Relaxed structures: Fm-3m Pt(110) on Pmmn RuB2(110)

2 cells of Pt(110) on 1 of RuB2(110), with [001] along [001]; the film is strained by +2.6% and −2.0% in the plane and −0.3% along its normal. The learned potential PET-MAD placed the film on the substrate, for up to three pairs of terminations. DFT then relaxed up to 6 Å on each side of the interface, with the rest of the substrate held and the rest of the film rigid, and the same atoms of each slab alone.

The interface (B20Pt18Ru10), relaxed in r2SCAN+rVV10:
48
Lattice="4.0377 0 0 0 5.4553 0 0 0 38.4" pbc="T T F"
B 2.603 1.454 7.63
B 1.439 4.181 7.63
Ru 0.62 0.614 8.023
Ru 3.424 3.344 8.023
B 1.445 2.57 8.292
B 2.6 5.298 8.287
B 1.463 0.214 9.916
B 2.577 2.943 9.916
Ru 0.616 2.172 10.429
Ru 3.424 4.9 10.43
B 2.571 1.389 10.87
B 1.47 4.117 10.869
B 1.463 1.726 12.347
B 2.575 4.454 12.347
Ru 3.42 0.954 12.823
Ru 0.618 3.682 12.823
B 1.463 0.182 13.298
B 2.575 2.91 13.298
B 2.563 0.528 14.778
B 1.474 3.256 14.778
Ru 3.431 2.473 15.25
Ru 0.606 5.2 15.25
B 1.482 1.707 15.74
B 2.555 4.434 15.74
B 2.566 2.058 17.291
B 1.471 4.786 17.291
Ru 0.601 1.281 17.604
Ru 3.436 4.009 17.604
B 2.595 0.484 18.206
B 1.442 3.212 18.207
Pt 3.795 0.061 19.875
Pt 0.241 2.789 19.875
Pt 2.016 1.452 21.298
Pt 2.021 4.18 21.298
Pt 4.011 0.066 22.638
Pt 0.026 2.794 22.638
Pt 2.018 1.377 24.04
Pt 2.018 4.105 24.04
Pt 4.037 2.708 25.419
Pt 4.037 5.435 25.419
Pt 2.018 1.342 26.778
Pt 2.018 4.07 26.778
Pt 0.001 2.704 28.145
Pt 0.001 5.432 28.145
Pt 2.024 1.336 29.658
Pt 2.024 4.064 29.658
Pt 0.006 2.698 30.803
Pt 0.006 5.426 30.803

The strained slab of Fm-3m Pt(110) alone (Pt18), relaxed in r2SCAN+rVV10:
18
Lattice="4.0377 0 0 0 5.4553 0 0 0 24" pbc="T T F"
Pt 0.007 2.695 6.644
Pt 0.007 5.422 6.644
Pt 2.025 1.337 7.776
Pt 2.025 4.065 7.777
Pt 0.003 2.719 9.287
Pt 0.003 5.447 9.287
Pt 2.021 1.36 10.624
Pt 2.021 4.088 10.625
Pt 0.002 2.723 12.007
Pt 0.002 5.45 12.007
Pt 2.022 1.357 13.366
Pt 2.022 4.085 13.366
Pt 0.004 2.719 14.733
Pt 0.004 5.447 14.733
Pt 2.027 1.351 16.246
Pt 2.027 4.079 16.246
Pt 0.01 2.713 17.391
Pt 0.01 5.441 17.391
